Relaxed surfaces of LiCu3 (P63/mmc)

Miller indices refer to the conventional cell with roughly a = 5.1 Å, c = 16.6 Å. A slab's termination, or an adsorbate's site, needn't be the most stable one. Unless it was free, the lattice is the bulk crystal's, which may come from another functional.

A (0001) slab (24 Cu and 8 Li atoms), relaxed in PBEsol with the first 16 atoms held:
32
Lattice="5.0433 0 0 -2.5217 4.3676 0 0 0 28.6469" pbc="T T F"
Li 0 0 11.208
Cu 2.522 0 11.208
Cu -1.261 2.184 11.208
Cu 1.261 2.184 11.208
Cu 1.261 0.728 13.267
Cu 3.782 0.728 13.267
Li 0 2.912 13.3
Cu 2.522 2.911 13.267
Cu 0 1.439 15.346
Li 2.522 1.456 15.346
Cu -1.275 3.648 15.346
Cu 1.275 3.648 15.346
Cu 1.261 0.728 17.426
Cu 3.782 0.728 17.426
Li 0 2.912 17.392
Cu 2.522 2.911 17.426
Li 0 2.912 6.531
Cu 1.273 0.735 7.173
Cu 3.77 0.735 7.173
Cu 2.522 2.898 7.173
Cu 0 1.481 9.138
Cu -1.239 3.627 9.138
Cu 1.239 3.627 9.138
Li 2.522 1.456 9.175
Li 0 0 19.457
Cu 2.522 0.024 19.493
Cu 1.281 2.172 19.493
Cu 3.762 2.172 19.493
Cu 0 1.444 21.462
Cu -1.271 3.646 21.462
Cu 1.271 3.646 21.462
Li 2.522 1.456 22.119

A (0001) slab (24 Cu and 8 Li atoms), relaxed in PBEsol with the first 16 atoms held:
32
Lattice="5.0433 0 0 -2.5217 4.3676 0 0 0 28.6342" pbc="T T F"
Cu 0 1.457 11.229
Li 2.522 1.456 11.196
Cu -1.26 3.639 11.229
Cu 1.26 3.639 11.229
Li 0 0 13.288
Cu 2.522 0 13.288
Cu -1.261 2.184 13.288
Cu 1.261 2.184 13.288
Cu 1.261 0.728 15.346
Cu 3.782 0.728 15.346
Cu 2.522 2.911 15.346
Li 0 2.912 15.38
Cu 0 1.439 17.426
Li 2.522 1.456 17.426
Cu -1.275 3.648 17.426
Cu 1.275 3.648 17.426
Li 2.522 1.456 6.606
Cu 0 1.468 7.17
Cu -1.25 3.634 7.17
Cu 1.25 3.634 7.17
Cu 1.271 0.734 9.154
Cu 3.772 0.734 9.154
Li 0 2.912 9.183
Cu 2.522 2.9 9.154
Li 0 2.912 19.447
Cu 1.24 0.716 19.514
Cu 3.804 0.716 19.514
Cu 2.522 2.936 19.514
Cu -1.251 2.189 21.479
Cu 1.251 2.189 21.479
Cu 0 4.357 21.479
Li 0 0 22.148

A (10-10) slab (72 Cu and 24 Li atoms), relaxed in PBEsol with the first 44 atoms held:
96
Lattice="5.0433 0 0 0 16.5529 0 0 0 27.9792" pbc="T T F"
Cu 1.275 4.138 11.438
Cu 3.768 4.138 11.438
Cu 1.26 10.335 11.446
Cu 3.783 10.335 11.446
Cu 1.26 14.494 11.446
Cu 3.783 14.494 11.446
Li 0 2.092 12.174
Cu 2.522 2.059 12.175
Li 0 6.184 12.174
Cu 2.522 6.218 12.175
Li 0 12.415 12.174
Cu 2.522 12.415 12.157
Cu 1.261 0 12.902
Cu 3.782 0 12.902
Cu 1.261 8.276 12.902
Cu 3.782 8.276 12.902
Cu 0 4.138 13.646
Li 2.522 4.138 13.63
Cu 0 10.335 13.629
Li 2.522 10.369 13.63
Cu 0 14.494 13.629
Li 2.522 14.461 13.63
Cu 1.261 2.059 14.357
Cu 3.782 2.059 14.357
Cu 1.261 6.218 14.357
Cu 3.782 6.218 14.357
Cu 1.246 12.415 14.366
Cu 3.797 12.415 14.366
Li 0 0 15.086
Cu 2.522 0 15.086
Li 0 8.276 15.086
Cu 2.522 8.276 15.086
Cu 1.246 4.138 15.805
Cu 3.797 4.138 15.805
Cu 1.261 10.335 15.814
Cu 3.782 10.335 15.814
Cu 1.261 14.494 15.814
Cu 3.782 14.494 15.814
Cu 0 2.059 16.542
Li 2.522 2.092 16.542
Cu 0 6.218 16.542
Li 2.522 6.184 16.542
Cu 0 12.415 16.525
Li 2.522 12.415 16.542
Li 2.522 1.887 7.342
Cu 1.219 4.138 7.269
Cu 3.824 4.138 7.269
Li 2.522 6.389 7.342
Cu 0 2.052 7.909
Cu 0 6.225 7.909
Cu 1.269 0 8.626
Cu 3.774 0 8.626
Cu 1.269 8.276 8.626
Cu 3.774 8.276 8.626
Li 0 10.564 8.772
Li 0 14.266 8.772
Li 0 4.138 9.329
Cu 2.522 4.138 9.287
Cu 2.522 10.308 9.326
Cu 2.522 14.521 9.326
Cu 1.284 2.065 9.99
Cu 3.759 2.065 9.99
Cu 1.284 6.212 9.99
Cu 3.759 6.212 9.99
Cu 1.295 12.415 10.02
Cu 3.748 12.415 10.02
Cu 0 8.304 10.733
Li 2.522 8.278 10.742
Cu 0 16.526 10.733
Li 2.522 16.551 10.742
Cu 1.284 8.288 17.273
Cu 3.76 8.288 17.273
Cu 1.284 16.541 17.273
Cu 3.76 16.541 17.273
Cu 2.522 10.298 18.006
Li 0 10.364 17.965
Li 0 14.466 17.965
Cu 2.522 14.531 18.006
Cu 2.522 4.138 18.061
Li 0 4.138 18.274
Cu 1.281 2.003 18.66
Cu 3.762 2.003 18.66
Cu 1.281 6.273 18.66
Cu 3.762 6.273 18.66
Cu 1.233 12.415 18.678
Cu 3.81 12.415 18.678
Cu 0 8.337 19.367
Cu 0 16.492 19.367
Li 2.522 0.148 20
Li 2.522 8.128 20
Cu 1.234 10.378 20.11
Cu 3.809 10.378 20.11
Cu 1.234 14.452 20.11
Cu 3.809 14.452 20.11
Cu 2.522 12.415 20.673
Li 0 12.415 21.332

A (10-12) slab (72 Cu and 24 Li atoms), relaxed in PBEsol with the first 32 atoms held:
96
Lattice="5.0433 0 0 0 18.7164 0 0 0 25.0919" pbc="T T F"
Li 0 8.262 10.947
Cu 2.522 8.269 10.933
Cu 0 5.743 11.264
Li 2.522 5.773 11.28
Cu 1.26 10.44 11.274
Cu 3.783 10.44 11.274
Li 0 3.243 11.591
Cu 2.522 3.243 11.591
Cu 0 12.601 11.591
Li 2.522 12.601 11.591
Cu 0 0.742 11.919
Li 2.522 0.713 11.902
Cu 1.26 14.762 11.908
Cu 3.783 14.762 11.908
Li 0 16.94 12.235
Cu 2.522 16.933 12.25
Cu 1.246 7.239 12.886
Cu 3.797 7.239 12.886
Cu 1.261 4.724 13.196
Cu 3.782 4.724 13.196
Cu 0 9.422 13.205
Li 2.522 9.392 13.19
Cu 1.261 2.224 13.523
Cu 3.782 2.224 13.523
Cu 1.261 11.582 13.523
Cu 3.782 11.582 13.523
Cu 2.522 13.742 13.84
Cu 1.26 18.44 13.849
Cu 3.783 18.44 13.849
Li 0 13.772 13.855
Cu 1.275 15.925 14.159
Cu 3.768 15.925 14.159
Li 2.522 10.355 6.738
Li 0 7.837 7.11
Li 0 14.77 7.126
Li 2.522 5.282 7.349
Cu 0 10.507 7.303
Cu 1.263 12.557 7.497
Cu 3.781 12.557 7.497
Cu 2.522 7.849 7.575
Li 0 2.675 7.681
Cu 2.522 14.68 7.827
Li 2.522 0.317 7.912
Cu 0 5.302 7.889
Cu 1.275 16.779 8.127
Cu 3.768 16.779 8.127
Cu 2.522 2.852 8.215
Cu 0 0.15 8.492
Cu 1.265 9.308 9.005
Cu 3.778 9.308 9.005
Cu 1.257 6.772 9.317
Cu 3.787 6.772 9.317
Cu 2.522 11.454 9.33
Li 0 11.492 9.409
Cu 1.261 4.267 9.655
Cu 3.782 4.267 9.655
Cu 1.244 13.656 9.669
Cu 3.799 13.656 9.669
Cu 1.249 1.734 9.926
Cu 3.794 1.734 9.926
Cu 0 15.768 9.968
Li 2.522 15.817 10.026
Cu 1.28 17.972 10.321
Cu 3.763 17.972 10.321
Li 2.522 6.199 14.801
Cu 0 6.249 14.869
Li 0 3.724 15.133
Cu 2.522 3.688 15.136
Cu 1.245 8.391 15.134
Cu 3.798 8.391 15.134
Li 0 10.562 15.428
Cu 0 1.205 15.471
Li 2.522 1.199 15.462
Cu 2.522 10.581 15.457
Cu 1.285 12.711 15.78
Cu 3.758 12.711 15.78
Li 0 17.397 15.771
Cu 2.522 17.427 15.797
Cu 0 14.913 16.082
Li 2.522 14.921 16.082
Cu 1.288 5.16 16.72
Cu 3.756 5.16 16.72
Cu 1.258 2.672 17.018
Cu 3.785 2.672 17.018
Cu 2.522 7.366 16.96
Cu 1.258 0.176 17.344
Cu 3.786 0.176 17.344
Cu 1.253 9.549 17.301
Cu 3.791 9.549 17.301
Li 0 7.271 17.551
Cu 0 11.692 17.607
Cu 1.265 16.399 17.666
Cu 3.779 16.399 17.666
Cu 1.252 13.914 17.918
Cu 3.792 13.914 17.918
Li 2.522 11.647 18.186

A (10-11) slab (72 Cu and 24 Li atoms), relaxed in PBEsol with the first 36 atoms held:
96
Lattice="5.0433 0 0 2.5217 17.1195 0 0 0 26.2791" pbc="T T F"
Cu 3.783 8.693 10.763
Cu 6.304 8.693 10.763
Li 2.522 2.144 11.293
Cu 5.043 2.14 11.309
Cu 3.783 17.067 11.466
Cu 6.304 17.067 11.466
Cu 1.261 6.331 11.645
Cu 3.782 6.331 11.645
Li 2.522 14.891 11.645
Cu 5.043 14.891 11.645
Cu 3.783 12.714 11.824
Cu 6.304 12.714 11.824
Cu 2.522 10.522 11.981
Li 5.043 10.518 11.997
Cu 1.261 3.969 12.527
Cu 3.782 3.969 12.527
Cu 5.043 8.136 12.874
Li 2.522 8.168 12.883
Cu 1.246 1.589 13.397
Cu 3.797 1.589 13.397
Cu 2.522 16.51 13.579
Li 5.043 16.542 13.587
Cu 2.522 5.774 13.757
Li 5.043 5.774 13.757
Cu 3.782 14.334 13.757
Cu 6.304 14.334 13.757
Li 2.522 12.125 13.927
Cu 5.043 12.158 13.935
Cu 3.797 9.959 14.117
Cu 6.29 9.959 14.117
Li 2.522 3.38 14.631
Cu 5.043 3.412 14.64
Cu 1.261 7.579 14.986
Cu 3.782 7.579 14.986
Cu 2.522 1.026 15.532
Li 5.043 1.03 15.516
Li 5.044 3.399 6.612
Li 5.044 16.031 6.851
Cu 1.233 1.112 7.315
Cu 3.811 1.112 7.315
Cu 2.522 3.204 7.26
Li 2.522 11.52 7.402
Cu 1.29 7.346 7.535
Cu 3.754 7.346 7.535
Cu 2.522 16.093 7.521
Cu 3.772 13.927 7.664
Cu 6.315 13.927 7.664
Cu 5.044 11.907 7.957
Cu 1.254 5.044 8.287
Cu 3.791 5.043 8.287
Li 5.044 9.36 8.371
Cu 2.523 9.168 8.677
Cu 1.232 2.724 9.205
Cu 3.812 2.724 9.205
Cu 2.523 0.489 9.333
Li 5.044 0.552 9.396
Cu 5.044 6.878 9.538
Cu 3.799 15.478 9.537
Cu 6.29 15.478 9.538
Li 2.522 6.848 9.561
Cu 2.523 13.226 9.687
Cu 3.752 11.037 9.847
Cu 6.336 11.037 9.847
Li 5.044 13.297 9.777
Cu 2.522 4.523 10.432
Li 5.044 4.516 10.415
Cu 3.759 15.935 15.704
Cu 6.326 15.936 15.704
Li 5.042 13.773 15.84
Cu 1.277 5.2 15.876
Cu 3.766 5.2 15.876
Cu 2.52 13.789 15.864
Cu 3.801 11.592 16.043
Cu 6.284 11.593 16.044
Li 2.521 9.395 16.193
Cu 5.042 9.447 16.232
Cu 1.231 2.871 16.795
Cu 3.812 2.872 16.795
Cu 2.522 7 17.08
Li 5.043 7.071 17.053
Cu 1.244 0.377 17.578
Cu 3.8 0.377 17.578
Cu 5.043 15.343 17.737
Cu 3.789 13.215 17.893
Cu 6.296 13.215 17.892
Cu 5.043 4.725 17.963
Cu 2.521 11.047 18.059
Li 2.521 4.555 18.304
Cu 3.753 8.878 18.268
Cu 6.333 8.879 18.268
Li 2.522 15.423 18.451
Cu 2.522 2.051 18.642
Li 5.043 11.084 18.676
Li 5.044 2.245 19.141
Cu 1.227 6.575 19.075
Cu 3.818 6.575 19.075
